Relaxed structures: P-3m1 Sc2C(01-11) on P63mc AlN(10-10)

3 cells of Sc2C(01-11) on 4 of AlN(10-10), with [1-101] along [2-42-3]; the film is strained by −0.2% and −2.1% in the plane and +1.0% along its normal. The learned potential PET-MAD placed the film on the substrate, for up to three pairs of terminations. DFT then relaxed up to 6 Å on each side of the interface, with the rest of the substrate held and the rest of the film rigid, and the same atoms of each slab alone.

The strained slab of P-3m1 Sc2C(01-11) alone (15 C and 30 Sc atoms), relaxed in r2SCAN+rVV10:
45
Lattice="6.2031 4.9718 0 -6.2031 4.9718 0 0 0 24" pbc="T T F"
Sc 0.247 3.106 6.655
Sc 0.247 6.42 6.655
Sc 0.247 9.735 6.655
C 1.639 1.449 6.967
C 1.639 4.763 6.967
C 1.639 8.078 6.967
Sc 3.201 3.106 7.175
Sc -3.002 4.763 7.175
Sc 3.201 6.421 7.175
Sc 1.499 1.449 9.184
Sc 1.499 4.763 9.184
Sc 1.499 8.078 9.184
C 3.022 3.106 9.427
C -3.181 4.764 9.427
C 3.022 6.421 9.427
Sc -1.653 3.107 9.732
Sc 4.55 4.765 9.732
Sc -1.653 6.422 9.732
Sc 2.779 3.105 11.693
Sc -3.424 4.762 11.693
Sc 2.779 6.419 11.693
C -1.899 3.112 12.003
C 4.305 4.769 12.003
C -1.899 6.427 12.003
Sc -0.378 1.456 12.319
Sc -0.378 4.771 12.319
Sc -0.378 8.085 12.319
Sc -2.136 3.109 14.283
Sc 4.067 4.767 14.283
Sc -2.136 6.424 14.283
C -0.617 1.455 14.568
C -0.617 4.769 14.568
C -0.617 8.084 14.568
Sc 0.928 3.111 14.804
Sc -5.276 4.769 14.804
Sc 0.928 6.426 14.804
Sc -0.741 1.451 16.814
Sc -0.741 4.765 16.814
Sc -0.741 8.08 16.814
C 0.806 3.104 17.03
C -5.397 4.761 17.03
C 0.806 6.419 17.03
Sc 2.185 4.759 17.343
Sc -4.018 6.417 17.343
Sc 2.185 8.074 17.343
